Relaxed structures from a DFT study of the coincidence interface of IrAl(110) with O-terminated α-quartz SiO2(0001)

They can include metastable forms and reference structures, such as a clean host or a free molecule. Learned potentials proposed many of the starting structures, and made any amorphous part.

A periodic cell (Al63Ir63O72Si30), relaxed in r2SCAN with the first 38 atoms held:
228
Lattice="0 8.4671 0 -14.9678 0 0 -0.5957 -0.9874 24.3808" pbc="T T T"
Al -13.631 1.872 0.315
Al -1.546 6.118 0.347
Al -4.336 1.842 0.51
Al -7.035 6.009 0.522
Al -10.235 1.601 0.929
Al -10.325 6.021 0.856
Al -1.376 1.679 1.048
Al -7.314 1.723 1.083
Al -13.239 5.797 1.122
Ir -11.656 3.868 1.235
Al -4.308 5.951 1.17
Ir -8.664 8.09 1.24
Ir -5.744 3.912 1.31
Ir -14.895 3.961 1.297
Ir -8.651 4.042 1.282
Ir -2.749 4.044 1.328
Ir -14.698 8.233 1.304
Ir -11.919 8.235 1.289
Ir -2.847 8.153 1.309
Ir -5.692 8.268 1.304
Si -12.256 1.558 22.589
Si -9.775 5.786 22.643
Si -7.332 1.705 22.841
Si -14.774 5.717 22.809
Si -2.221 1.683 22.885
Si -4.747 5.97 22.866
O -13.634 0.93 23.075
O -1.036 4.882 23.404
O -11.019 5.281 23.504
O -5.954 1.797 23.716
O -8.52 5.962 23.684
O -3.39 6.124 23.746
O -8.517 1.455 23.924
O -11.308 1.643 23.922
O -3.344 1.231 24.012
O -0.981 1.627 23.984
O -5.861 5.511 24.011
O -13.757 5.891 24.083
Ir -8.774 1.663 3.24
Al -13.241 3.763 3.168
Al -10.236 3.795 3.215
Ir -11.761 5.903 3.242
Al -10.264 8.015 3.158
Al -1.274 8.02 3.234
Ir -14.773 1.713 3.289
Ir -11.742 1.671 3.275
Ir -5.775 1.69 3.313
Ir -2.787 1.677 3.291
Al -7.26 3.804 3.26
Al -4.268 3.782 3.281
Al -1.304 3.816 3.312
Ir -14.749 5.906 3.281
Ir -8.774 5.918 3.28
Ir -5.782 5.916 3.295
Ir -2.772 5.938 3.34
Al -13.279 8.044 3.3
Al -7.257 8.013 3.258
Al -4.279 8.045 3.318
Al -13.256 1.687 5.317
Al -10.27 1.677 5.308
Al -7.269 1.678 5.335
Al -1.293 1.684 5.339
Al -13.266 5.915 5.309
Al -10.256 5.919 5.312
Al -7.283 5.922 5.34
Al -4.274 1.681 5.367
Ir -14.751 3.792 5.388
Ir -11.76 3.8 5.353
Ir -8.767 3.781 5.365
Ir -5.772 3.8 5.4
Ir -2.787 3.801 5.416
Al -4.28 5.926 5.359
Al -1.276 5.927 5.366
Ir -14.769 8.04 5.392
Ir -11.756 8.015 5.363
Ir -8.774 8.037 5.374
Ir -5.777 8.025 5.41
Ir -2.774 8.033 5.436
Ir -11.759 1.669 7.421
Ir -8.771 1.674 7.447
Ir -11.767 5.91 7.433
Ir -8.769 5.91 7.441
Ir -14.758 1.67 7.456
Ir -5.767 1.668 7.469
Ir -2.779 1.687 7.501
Al -13.259 3.798 7.47
Al -10.259 3.793 7.482
Al -7.268 3.795 7.481
Al -4.291 3.796 7.522
Al -1.274 3.795 7.514
Ir -14.755 5.917 7.459
Ir -5.776 5.918 7.474
Ir -2.779 5.904 7.505
Al -13.261 8.023 7.479
Al -10.284 8.028 7.489
Al -7.281 8.029 7.52
Al -4.251 8.032 7.553
Al -1.287 8.035 7.574
Al -13.222 1.723 9.523
Ir -14.756 3.797 9.535
Ir -11.755 3.798 9.501
Ir -8.741 3.799 9.533
Ir -5.776 3.8 9.544
Al -10.253 5.91 9.53
Al -10.292 1.701 9.568
Al -7.254 1.692 9.574
Al -1.294 1.685 9.632
Ir -2.796 3.793 9.593
Al -13.285 5.895 9.58
Al -7.301 5.913 9.61
Al -4.291 5.934 9.637
Al -1.243 5.932 9.62
Ir -11.781 8.049 9.618
Ir -8.815 8.05 9.563
Ir -5.779 8.033 9.575
Ir -14.717 8.076 9.633
Al -4.257 1.665 9.668
Ir -2.754 8.038 9.675
Ir -11.775 5.778 11.534
Ir -8.805 1.701 11.56
Ir -5.755 1.688 11.647
Ir -14.656 1.779 11.574
Ir -11.785 1.778 11.618
Ir -8.814 5.914 11.617
Ir -5.878 5.88 11.636
Al -7.355 -0.382 11.73
Al -10.251 3.812 11.709
Al -1.302 3.781 11.727
Ir -14.697 5.775 11.654
Ir -2.747 5.919 11.655
Ir -2.755 1.645 11.8
Al -4.307 3.851 11.774
Ir -13.226 -0.465 12.006
Ir -10.485 -0.474 12.037
Ir -1.02 -0.45 12.127
Al -7.312 3.627 12.292
Al -4.361 7.837 12.324
Al -13.22 3.727 12.375
Al -9.998 1.568 13.666
Al -4.427 1.631 13.742
Al -7.259 5.883 13.657
Al -12.864 6.068 13.709
Al -0.668 1.697 13.785
Al -2.351 5.632 13.965
O -7.59 4.169 14.12
O -10.332 -0.082 14.21
O -4.795 -0.1 14.193
O -13.178 4.287 14.161
O -0.781 0.014 14.296
O -2.475 4.072 14.669
O -9.572 2.594 14.972
O -6.881 6.867 14.985
O -14.903 2.528 15.099
O -12.178 6.679 15.148
O -4.479 2.51 15.195
O -2.314 6.686 15.305
Si -8.511 3.698 15.426
Si -11.179 -0.604 15.522
Si -5.827 -0.498 15.452
Si -13.865 3.652 15.543
Si -1.371 -0.573 15.71
Si -3.538 3.649 15.806
O -6.657 0.802 15.935
O -9.259 5.023 15.967
O -12.004 0.66 16.099
O -14.616 4.915 16.209
O -4.46 4.91 16.245
O -2.166 0.665 16.372
O -12.73 3.103 16.567
O -7.489 3.197 16.569
O -10.077 7.418 16.623
O -15.168 7.415 16.734
O -4.955 7.455 16.71
O -2.744 3.127 17.12
Si -6.981 1.789 17.176
Si -9.525 6.023 17.216
Si -12.152 1.757 17.274
Si -14.636 6.024 17.384
Si -4.543 6.049 17.383
Si -2.211 1.693 17.618
O -10.707 1.997 17.96
O -13.163 6.235 17.99
O -8.152 6.267 18.024
O -8.161 1.193 18.106
O -5.658 2.029 18.071
O -3.134 6.246 18.133
O -0.75 1.876 18.245
O -10.641 5.404 18.208
O -13.179 1.229 18.413
O -5.634 5.615 18.491
O -0.655 5.508 18.562
O -3.236 1.117 18.729
Si -9.538 1.416 18.922
Si -12.023 5.683 18.995
Si -7.105 5.731 19.125
Si -2.097 5.736 19.247
Si -14.54 1.445 19.252
Si -4.711 1.495 19.261
O -9.932 -0.015 19.56
O -12.475 4.277 19.645
O -7.535 4.277 19.672
O -5.354 0.177 19.92
O -14.952 0.082 20.023
O -2.622 4.377 19.951
O -9.326 2.454 20.143
O -11.839 6.782 20.161
O -14.376 2.62 20.345
O -4.574 2.637 20.4
O -7.073 6.735 20.399
O -1.992 6.869 20.39
Si -10.847 -0.571 20.774
Si -8.48 3.642 20.816
Si -13.335 3.729 20.893
Si -6.226 -0.54 21.062
Si -1.006 -0.545 21.104
Si -3.598 3.732 21.055
O -11.651 0.668 21.392
O -9.451 4.757 21.433
O -14.137 4.956 21.549
O -1.961 0.598 21.747
O -4.548 4.842 21.745
O -7.228 0.49 21.782
O -12.392 3.059 22.007
O -7.558 3.077 22.027
O -9.978 7.238 21.957
O -2.679 3.048 22.204
O -5.201 7.353 22.19
O -15.195 7.189 22.301

A periodic cell (Al63Ir63O72Si30), relaxed in r2SCAN with the first 38 atoms held:
228
Lattice="0 8.4671 0 -14.9678 0 0 -0.5957 -0.9874 24.3808" pbc="T T T"
Al -13.631 1.872 0.315
Al -1.546 6.118 0.347
Al -4.336 1.842 0.51
Al -7.035 6.009 0.522
Al -10.235 1.601 0.929
Al -10.325 6.021 0.856
Al -1.376 1.679 1.048
Al -7.314 1.723 1.083
Al -13.239 5.797 1.122
Ir -11.656 3.868 1.235
Al -4.308 5.951 1.17
Ir -8.664 8.09 1.24
Ir -5.744 3.912 1.31
Ir -14.895 3.961 1.297
Ir -8.651 4.042 1.282
Ir -2.749 4.044 1.328
Ir -14.698 8.233 1.304
Ir -11.919 8.235 1.289
Ir -2.847 8.153 1.309
Ir -5.692 8.268 1.304
Si -12.256 1.558 22.589
Si -9.775 5.786 22.643
Si -7.332 1.705 22.841
Si -14.774 5.717 22.809
Si -2.221 1.683 22.885
Si -4.747 5.97 22.866
O -13.634 0.93 23.075
O -1.036 4.882 23.404
O -11.019 5.281 23.504
O -5.954 1.797 23.716
O -8.52 5.962 23.684
O -3.39 6.124 23.746
O -8.517 1.455 23.924
O -11.308 1.643 23.922
O -3.344 1.231 24.012
O -0.981 1.627 23.984
O -5.861 5.511 24.011
O -13.757 5.891 24.083
Ir -8.783 1.667 3.242
Al -13.243 3.769 3.177
Al -10.243 3.798 3.224
Ir -11.766 5.906 3.246
Al -10.272 8.021 3.162
Al -1.272 8.026 3.234
Ir -14.771 1.719 3.295
Ir -11.749 1.676 3.28
Ir -5.783 1.694 3.308
Ir -2.789 1.681 3.283
Al -7.267 3.809 3.262
Al -4.27 3.787 3.282
Al -1.303 3.821 3.315
Ir -14.749 5.911 3.282
Ir -8.785 5.921 3.28
Ir -5.788 5.918 3.287
Ir -2.772 5.944 3.331
Al -13.282 8.049 3.303
Al -7.263 8.015 3.255
Al -4.282 8.049 3.312
Al -13.26 1.696 5.336
Al -10.288 1.686 5.319
Al -7.28 1.685 5.334
Al -1.293 1.695 5.338
Al -13.275 5.922 5.323
Al -10.266 5.922 5.322
Al -7.29 5.926 5.335
Al -4.285 5.93 5.346
Al -4.279 1.691 5.355
Ir -14.752 3.801 5.4
Ir -11.771 3.808 5.367
Ir -8.775 3.785 5.371
Ir -5.783 3.805 5.395
Ir -2.79 3.81 5.402
Al -1.275 5.934 5.362
Ir -14.767 8.049 5.398
Ir -11.767 8.021 5.372
Ir -8.786 8.042 5.37
Ir -5.786 8.033 5.396
Ir -2.777 8.041 5.412
Ir -11.772 1.682 7.446
Ir -8.787 1.687 7.444
Ir -11.777 5.918 7.444
Ir -8.771 5.91 7.437
Ir -14.767 1.68 7.478
Ir -5.779 1.671 7.456
Ir -2.784 1.69 7.46
Al -13.281 3.807 7.515
Al -10.28 3.8 7.492
Al -7.26 3.801 7.505
Al -4.299 3.804 7.506
Al -1.275 3.806 7.517
Ir -14.765 5.932 7.471
Ir -5.786 5.925 7.459
Ir -2.784 5.918 7.462
Al -13.272 8.038 7.529
Al -10.29 8.037 7.484
Al -7.286 8.034 7.507
Al -4.267 8.038 7.525
Al -1.299 8.044 7.554
Ir -11.759 3.803 9.532
Ir -8.768 3.808 9.535
Ir -2.805 3.826 9.524
Al -10.258 5.929 9.526
Ir -8.798 8.044 9.523
Al -13.261 1.72 9.59
Al -10.309 1.683 9.605
Al -7.28 1.702 9.553
Al -4.262 1.683 9.614
Al -1.313 1.694 9.636
Ir -14.794 3.827 9.585
Ir -5.753 3.804 9.56
Al -13.305 5.906 9.617
Al -7.272 5.905 9.622
Al -4.284 5.943 9.596
Al -1.305 5.949 9.638
Ir -14.742 8.044 9.616
Ir -11.779 8.038 9.575
Ir -5.803 8.03 9.56
Ir -2.798 8.052 9.582
Ir -11.738 5.835 11.536
Ir -14.75 1.721 11.602
Ir -8.806 1.68 11.584
Ir -5.782 1.658 11.574
Ir -5.784 5.864 11.647
Ir -8.793 5.953 11.618
Al -7.33 -0.394 11.698
Ir -2.847 1.475 11.739
Ir -11.77 1.738 11.671
Al -10.241 3.829 11.721
Ir -14.797 5.887 11.687
Ir -2.822 6.119 11.675
Ir -13.265 -0.42 11.935
Ir -4.108 3.809 11.998
Ir -1.448 3.776 11.974
Al -7.245 3.629 12.233
Al -10.431 7.904 12.237
Al -13.301 3.748 12.257
Al -1.044 -0.383 12.447
Al -4.519 7.91 12.416
Al -7.282 5.889 13.62
Al -10.029 1.667 13.675
Al -4.589 1.8 13.697
Al -12.9 6.066 13.662
Al -2.131 5.169 13.911
Al -1.096 2.228 13.969
O -10.391 -0.047 14.102
O -7.545 4.16 14.093
O -13.15 4.28 14.08
O -4.864 0.002 14.192
O -1.105 0.297 14.214
O -2.258 3.666 14.922
O -6.883 6.865 14.949
O -9.514 2.583 15.02
O -2.062 6.488 15.049
O -14.765 2.472 15.097
O -12.193 6.716 15.085
O -4.543 2.459 15.272
Si -5.847 -0.497 15.444
Si -8.442 3.698 15.42
Si -11.175 -0.587 15.469
Si -13.768 3.641 15.492
Si -1.393 -0.621 15.574
O -6.694 0.758 15.994
Si -3.526 3.47 15.955
O -9.2 5.019 15.955
O -11.952 0.683 16.078
O -14.538 4.901 16.152
O -4.276 4.865 16.259
O -2.285 0.412 16.455
O -12.615 3.143 16.523
O -15.09 7.425 16.516
O -10.036 7.417 16.521
O -7.412 3.205 16.562
O -4.927 7.392 16.637
Si -12.101 1.784 17.249
Si -6.948 1.795 17.203
Si -9.508 6.038 17.176
O -2.857 2.889 17.299
Si -14.603 6.062 17.268
Si -4.518 6.018 17.367
Si -2.261 1.443 17.701
O -13.16 6.287 17.944
O -10.668 2.007 17.959
O -8.156 6.294 18.019
O -5.598 2.008 18.065
O -8.124 1.244 18.162
O -0.771 1.666 18.235
O -10.649 5.448 18.156
O -3.153 6.278 18.167
O -13.153 1.269 18.372
O -5.654 5.572 18.423
O -0.663 5.579 18.431
O -3.255 0.904 18.85
Si -9.522 1.429 18.943
Si -12.028 5.72 18.954
Si -7.108 5.716 19.1
Si -14.504 1.429 19.236
Si -2.053 5.779 19.223
Si -4.703 1.468 19.294
O -9.916 -0.011 19.558
O -12.474 4.319 19.619
O -7.555 4.263 19.638
O -5.45 0.222 19.963
O -2.546 4.426 19.969
O -14.818 0.099 20.104
O -11.84 6.808 20.128
O -9.349 2.456 20.178
O -14.398 2.681 20.25
O -1.899 6.914 20.35
O -4.505 2.667 20.359
O -7.055 6.694 20.394
Si -10.842 -0.565 20.766
Si -8.475 3.641 20.813
Si -13.343 3.75 20.857
Si -3.548 3.761 21.042
Si -6.269 -0.558 21.09
Si -0.943 -0.517 21.119
O -11.643 0.669 21.394
O -9.433 4.758 21.44
O -14.143 4.97 21.535
O -1.928 0.616 21.737
O -4.521 4.858 21.729
O -7.282 0.447 21.826
O -9.982 7.23 21.945
O -12.42 3.046 21.969
O -7.527 3.066 22.001
O -2.666 3.054 22.206
O -5.213 7.352 22.197
O -15.194 7.199 22.339

A periodic cell (Al63Ir63O72Si30), relaxed in r2SCAN with the first 38 atoms held:
228
Lattice="0 8.4671 0 -14.9678 0 0 -0.5957 -0.9874 24.3808" pbc="T T T"
Al -13.631 1.872 0.315
Al -1.546 6.118 0.347
Al -4.336 1.842 0.51
Al -7.035 6.009 0.522
Al -10.235 1.601 0.929
Al -10.325 6.021 0.856
Al -1.376 1.679 1.048
Al -7.314 1.723 1.083
Al -13.239 5.797 1.122
Ir -11.656 3.868 1.235
Al -4.308 5.951 1.17
Ir -8.664 8.09 1.24
Ir -5.744 3.912 1.31
Ir -14.895 3.961 1.297
Ir -8.651 4.042 1.282
Ir -2.749 4.044 1.328
Ir -14.698 8.233 1.304
Ir -11.919 8.235 1.289
Ir -2.847 8.153 1.309
Ir -5.692 8.268 1.304
Si -12.256 1.558 22.589
Si -9.775 5.786 22.643
Si -7.332 1.705 22.841
Si -14.774 5.717 22.809
Si -2.221 1.683 22.885
Si -4.747 5.97 22.866
O -13.634 0.93 23.075
O -1.036 4.882 23.404
O -11.019 5.281 23.504
O -5.954 1.797 23.716
O -8.52 5.962 23.684
O -3.39 6.124 23.746
O -8.517 1.455 23.924
O -11.308 1.643 23.922
O -3.344 1.231 24.012
O -0.981 1.627 23.984
O -5.861 5.511 24.011
O -13.757 5.891 24.083
Ir -8.784 1.673 3.242
Al -13.242 3.776 3.179
Al -10.242 3.806 3.224
Ir -11.766 5.912 3.246
Al -10.271 8.026 3.16
Al -1.272 8.032 3.231
Ir -14.768 1.724 3.292
Ir -11.748 1.682 3.281
Ir -5.784 1.7 3.308
Ir -2.788 1.688 3.28
Al -7.268 3.815 3.262
Al -4.271 3.794 3.281
Al -1.302 3.827 3.314
Ir -14.747 5.915 3.28
Ir -8.784 5.928 3.28
Ir -5.789 5.924 3.288
Ir -2.769 5.949 3.327
Al -7.263 8.022 3.253
Al -13.28 8.055 3.3
Al -4.282 8.054 3.308
Al -13.258 1.708 5.336
Al -10.288 1.697 5.321
Al -7.281 1.698 5.33
Al -4.278 1.702 5.349
Al -1.29 1.704 5.333
Al -13.273 5.929 5.326
Al -10.269 5.932 5.322
Al -7.294 5.934 5.335
Al -4.28 5.938 5.34
Ir -14.75 3.81 5.4
Ir -11.77 3.819 5.369
Ir -8.779 3.798 5.374
Ir -5.783 3.815 5.393
Ir -2.785 3.818 5.4
Al -1.27 5.942 5.36
Ir -11.769 8.032 5.371
Ir -5.785 8.041 5.396
Ir -14.764 8.058 5.393
Ir -8.785 8.053 5.369
Ir -2.775 8.051 5.404
Ir -8.787 1.704 7.445
Ir -8.78 5.924 7.442
Ir -14.762 1.696 7.477
Ir -11.776 1.703 7.452
Ir -5.776 1.696 7.453
Ir -2.78 1.703 7.453
Al -13.278 3.823 7.515
Al -10.279 3.816 7.505
Al -7.263 3.816 7.503
Al -4.292 3.816 7.495
Al -1.277 3.823 7.521
Ir -14.76 5.944 7.475
Ir -11.78 5.933 7.452
Ir -5.779 5.925 7.453
Ir -2.775 5.932 7.457
Al -7.291 8.049 7.5
Al -13.272 8.053 7.522
Al -10.283 8.054 7.47
Al -4.259 8.051 7.514
Al -1.297 8.054 7.537
Al -7.292 1.694 9.528
Ir -11.772 3.836 9.548
Ir -2.821 3.84 9.526
Ir -11.765 8.07 9.543
Ir -8.818 8.059 9.526
Ir -5.788 8.053 9.528
Al -13.27 1.729 9.622
Al -10.284 1.712 9.607
Al -4.25 1.687 9.591
Al -1.316 1.711 9.614
Ir -8.745 3.839 9.567
Ir -14.782 3.857 9.585
Al -10.277 5.949 9.557
Al -7.267 5.961 9.574
Al -4.258 5.972 9.558
Ir -14.753 8.056 9.591
Ir -2.777 8.065 9.573
Ir -5.783 3.834 9.651
Al -13.317 5.94 9.657
Al -1.292 5.961 9.671
Ir -5.773 1.601 11.533
Ir -14.822 1.692 11.604
Ir -8.769 1.685 11.588
Ir -11.78 5.942 11.593
Ir -8.738 5.98 11.584
Ir -5.729 6.022 11.583
Al -7.327 -0.387 11.708
Ir -2.842 1.562 11.707
Ir -11.718 1.736 11.654
Al -10.232 3.89 11.736
Ir -2.837 6.088 11.667
Al -13.253 -0.343 11.755
Ir -14.787 5.989 11.796
Ir -7.125 3.785 11.989
Ir -4.28 3.831 11.983
Ir -1.443 3.814 11.997
Al -13.349 3.685 12.251
Al -10.299 7.904 12.251
Al -4.405 -0.49 12.425
Al -1.238 -0.373 12.437
Al -7.275 5.787 13.613
Al -10.118 1.674 13.668
Al -4.594 1.867 13.682
Al -12.919 5.9 13.721
Al -2.013 5.228 13.919
Al -1.088 2.224 13.957
O -10.397 -0.065 14.102
O -13.118 4.142 14.112
O -4.838 0.059 14.173
O -1.14 0.301 14.205
O -7.533 4.145 14.213
O -6.825 6.87 14.847
O -2.249 3.714 14.896
O -9.555 2.56 15.009
O -2.076 6.513 15.087
O -12.271 6.75 15.056
O -14.816 2.437 15.163
O -4.521 2.486 15.268
Si -5.832 -0.483 15.402
Si -11.204 -0.6 15.457
Si -13.789 3.585 15.534
Si -8.483 3.662 15.453
Si -1.39 -0.596 15.586
Si -3.505 3.507 15.939
O -6.705 0.75 15.969
O -9.267 4.972 15.994
O -11.96 0.684 16.071
O -14.52 4.912 16.118
O -4.272 4.887 16.256
O -2.271 0.437 16.469
O -15.078 7.438 16.511
O -10.086 7.378 16.515
O -12.652 3.118 16.59
O -7.495 3.159 16.632
O -4.927 7.409 16.608
Si -6.962 1.753 17.21
Si -9.54 6.016 17.192
Si -12.096 1.754 17.274
O -2.827 2.925 17.28
Si -14.609 6.063 17.253
Si -4.526 6.041 17.354
Si -2.24 1.482 17.701
O -10.65 1.977 17.956
O -13.173 6.277 17.95
O -8.178 6.294 18.012
O -5.599 1.979 18.052
O -8.107 1.158 18.185
O -0.746 1.691 18.233
O -10.664 5.447 18.201
O -3.174 6.306 18.178
O -13.131 1.224 18.405
O -5.672 5.594 18.398
O -0.688 5.573 18.396
O -3.232 0.948 18.855
Si -9.508 1.397 18.948
Si -12.052 5.718 18.975
Si -7.12 5.727 19.089
Si -14.496 1.415 19.246
Si -2.067 5.777 19.211
Si -4.698 1.471 19.289
O -9.934 -0.033 19.562
O -12.49 4.309 19.627
O -7.554 4.274 19.641
O -2.559 4.419 19.949
O -5.422 0.214 19.964
O -14.835 0.083 20.097
O -9.329 2.443 20.168
O -11.876 6.805 20.153
O -14.391 2.657 20.271
O -4.528 2.676 20.354
O -7.06 6.708 20.381
O -1.897 6.892 20.356
Si -10.86 -0.573 20.773
Si -8.472 3.64 20.811
Si -13.348 3.741 20.869
Si -3.555 3.76 21.034
Si -6.263 -0.554 21.083
Si -0.952 -0.527 21.122
O -11.646 0.674 21.393
O -9.436 4.753 21.441
O -14.152 4.963 21.536
O -1.934 0.606 21.743
O -4.518 4.86 21.729
O -7.275 0.455 21.817
O -9.992 7.229 21.949
O -12.417 3.051 21.983
O -7.529 3.069 22.005
O -2.667 3.047 22.193
O -5.219 7.35 22.198
O -15.193 7.199 22.343

A periodic cell (Al63Ir63O72Si30), relaxed in r2SCAN with the first 38 atoms held:
228
Lattice="0 8.4671 0 -14.9678 0 0 -0.5957 -0.9874 24.3808" pbc="T T T"
Al -13.631 1.872 0.315
Al -1.546 6.118 0.347
Al -4.336 1.842 0.51
Al -7.035 6.009 0.522
Al -10.235 1.601 0.929
Al -10.325 6.021 0.856
Al -1.376 1.679 1.048
Al -7.314 1.723 1.083
Al -13.239 5.797 1.122
Ir -11.656 3.868 1.235
Al -4.308 5.951 1.17
Ir -8.664 8.09 1.24
Ir -5.744 3.912 1.31
Ir -14.895 3.961 1.297
Ir -8.651 4.042 1.282
Ir -2.749 4.044 1.328
Ir -14.698 8.233 1.304
Ir -11.919 8.235 1.289
Ir -2.847 8.153 1.309
Ir -5.692 8.268 1.304
Si -12.256 1.558 22.589
Si -9.775 5.786 22.643
Si -7.332 1.705 22.841
Si -14.774 5.717 22.809
Si -2.221 1.683 22.885
Si -4.747 5.97 22.866
O -13.634 0.93 23.075
O -1.036 4.882 23.404
O -11.019 5.281 23.504
O -5.954 1.797 23.716
O -8.52 5.962 23.684
O -3.39 6.124 23.746
O -8.517 1.455 23.924
O -11.308 1.643 23.922
O -3.344 1.231 24.012
O -0.981 1.627 23.984
O -5.861 5.511 24.011
O -13.757 5.891 24.083
Ir -8.779 1.667 3.241
Al -13.243 3.77 3.174
Al -10.24 3.8 3.22
Ir -11.766 5.908 3.241
Al -10.27 8.021 3.158
Al -1.275 8.026 3.233
Ir -14.774 1.718 3.292
Ir -11.749 1.676 3.276
Ir -5.778 1.696 3.311
Ir -2.79 1.684 3.287
Al -7.263 3.81 3.263
Al -4.27 3.79 3.286
Al -1.305 3.823 3.318
Ir -14.75 5.911 3.28
Ir -8.78 5.924 3.277
Ir -5.785 5.92 3.292
Ir -2.772 5.944 3.336
Al -13.281 8.049 3.3
Al -7.259 8.017 3.254
Al -4.281 8.049 3.312
Al -13.261 1.697 5.329
Al -10.284 1.688 5.31
Al -7.274 1.69 5.332
Al -1.297 1.698 5.34
Al -13.274 5.922 5.317
Al -10.268 5.923 5.311
Al -7.287 5.926 5.336
Al -4.277 1.694 5.365
Ir -14.751 3.801 5.399
Ir -11.773 3.81 5.358
Ir -8.775 3.789 5.366
Ir -5.778 3.808 5.408
Ir -2.791 3.812 5.415
Al -4.281 5.932 5.353
Al -1.274 5.933 5.367
Ir -14.77 8.05 5.393
Ir -11.765 8.023 5.365
Ir -8.78 8.043 5.366
Ir -5.781 8.035 5.402
Ir -2.775 8.043 5.417
Ir -11.774 1.68 7.433
Ir -8.785 1.689 7.435
Ir -11.782 5.924 7.435
Ir -8.778 5.906 7.428
Ir -14.765 1.683 7.474
Ir -5.776 1.683 7.468
Ir -2.783 1.702 7.482
Al -13.261 3.81 7.513
Al -10.288 3.802 7.471
Al -7.279 3.805 7.504
Al -4.294 3.808 7.544
Al -1.271 3.81 7.513
Ir -14.757 5.931 7.471
Ir -5.777 5.924 7.47
Ir -2.78 5.917 7.485
Al -13.274 8.038 7.511
Al -10.277 8.037 7.47
Al -7.28 8.038 7.504
Al -4.258 8.046 7.525
Al -1.303 8.046 7.547
Al -7.289 1.689 9.539
Ir -11.74 3.83 9.531
Al -10.278 5.951 9.525
Ir -11.779 8.036 9.534
Ir -8.788 8.035 9.516
Al -13.264 1.717 9.573
Al -10.301 1.681 9.563
Al -4.276 1.692 9.649
Al -1.31 1.68 9.649
Ir -14.77 3.841 9.564
Ir -8.773 3.832 9.591
Ir -5.809 3.821 9.595
Ir -2.765 3.817 9.58
Al -7.302 5.948 9.575
Al -4.26 5.948 9.617
Ir -14.752 8.037 9.588
Ir -5.765 8.047 9.558
Ir -2.796 8.062 9.596
Al -13.294 5.919 9.657
Al -1.272 5.961 9.658
Ir -8.831 1.524 11.555
Ir -14.747 1.657 11.592
Ir -11.769 1.67 11.587
Ir -5.826 1.709 11.613
Ir -11.732 5.913 11.6
Ir -5.848 5.916 11.588
Ir -8.836 6.041 11.616
Al -13.231 -0.396 11.749
Al -7.243 -0.406 11.723
Al -4.229 3.888 11.742
Ir -2.753 6.038 11.676
Ir -2.867 1.625 11.772
Ir -14.751 6.008 11.803
Ir -10.139 3.794 11.95
Ir -7.528 3.755 11.996
Ir -1.227 3.801 11.985
Al -13.238 3.69 12.254
Al -10.378 7.962 12.308
Al -1.256 -0.358 12.428
Al -4.412 7.857 12.368
Al -7.193 5.766 13.637
Al -4.569 1.628 13.708
Al -10.14 1.849 13.661
Al -12.858 5.889 13.729
Al -1.108 2.221 13.944
Al -1.882 5.262 13.905
O -10.464 0.069 14.098
O -13.087 4.138 14.13
O -4.83 -0.101 14.204
O -1.099 0.296 14.201
O -7.506 4.115 14.201
O -2.261 3.745 14.827
O -6.891 6.826 14.938
O -12.23 6.774 15.046
O -9.473 2.486 15.102
O -2.009 6.505 15.109
O -14.836 2.457 15.156
O -4.524 2.522 15.153
Si -5.858 -0.542 15.446
Si -11.188 -0.554 15.461
Si -13.796 3.59 15.537
Si -8.445 3.65 15.47
Si -1.345 -0.59 15.59
Si -3.512 3.521 15.87
O -6.672 0.754 15.964
O -9.245 4.957 15.992
O -11.977 0.673 16.135
O -14.518 4.929 16.11
O -4.297 4.881 16.23
O -2.252 0.434 16.46
O -10.036 7.389 16.468
O -15.04 7.463 16.533
O -12.671 3.117 16.605
O -7.42 3.189 16.637
O -4.958 7.388 16.671
Si -6.942 1.758 17.205
O -2.836 2.918 17.204
Si -9.511 6.027 17.169
Si -12.104 1.767 17.31
Si -14.589 6.073 17.257
Si -4.525 6.005 17.368
Si -2.229 1.5 17.675
O -13.148 6.271 17.941
O -10.657 2.004 17.982
O -8.146 6.292 17.994
O -5.58 1.962 18.053
O -8.11 1.18 18.164
O -0.739 1.737 18.213
O -10.639 5.476 18.188
O -3.153 6.264 18.156
O -13.133 1.242 18.445
O -5.648 5.545 18.431
O -0.661 5.581 18.408
O -3.205 0.976 18.846
Si -9.502 1.407 18.949
Si -12.028 5.72 18.97
Si -7.108 5.719 19.089
Si -2.051 5.765 19.209
Si -14.514 1.44 19.252
Si -4.677 1.47 19.292
O -9.926 -0.029 19.556
O -12.472 4.312 19.626
O -7.561 4.276 19.648
O -2.54 4.404 19.947
O -5.382 0.206 19.974
O -14.871 0.103 20.088
O -9.314 2.433 20.183
O -11.864 6.806 20.15
O -14.404 2.679 20.28
O -4.522 2.678 20.355
O -7.051 6.718 20.369
O -1.911 6.887 20.352
Si -10.851 -0.569 20.77
Si -8.471 3.64 20.82
Si -13.34 3.749 20.867
Si -3.546 3.761 21.033
Si -6.253 -0.55 21.08
Si -0.969 -0.529 21.119
O -11.641 0.673 21.395
O -9.443 4.75 21.442
O -14.139 4.973 21.537
O -1.952 0.598 21.747
O -4.506 4.867 21.723
O -7.266 0.466 21.802
O -9.983 7.23 21.947
O -12.415 3.049 21.979
O -7.528 3.078 22.018
O -2.663 3.049 22.195
O -5.225 7.35 22.207
O -15.198 7.197 22.333
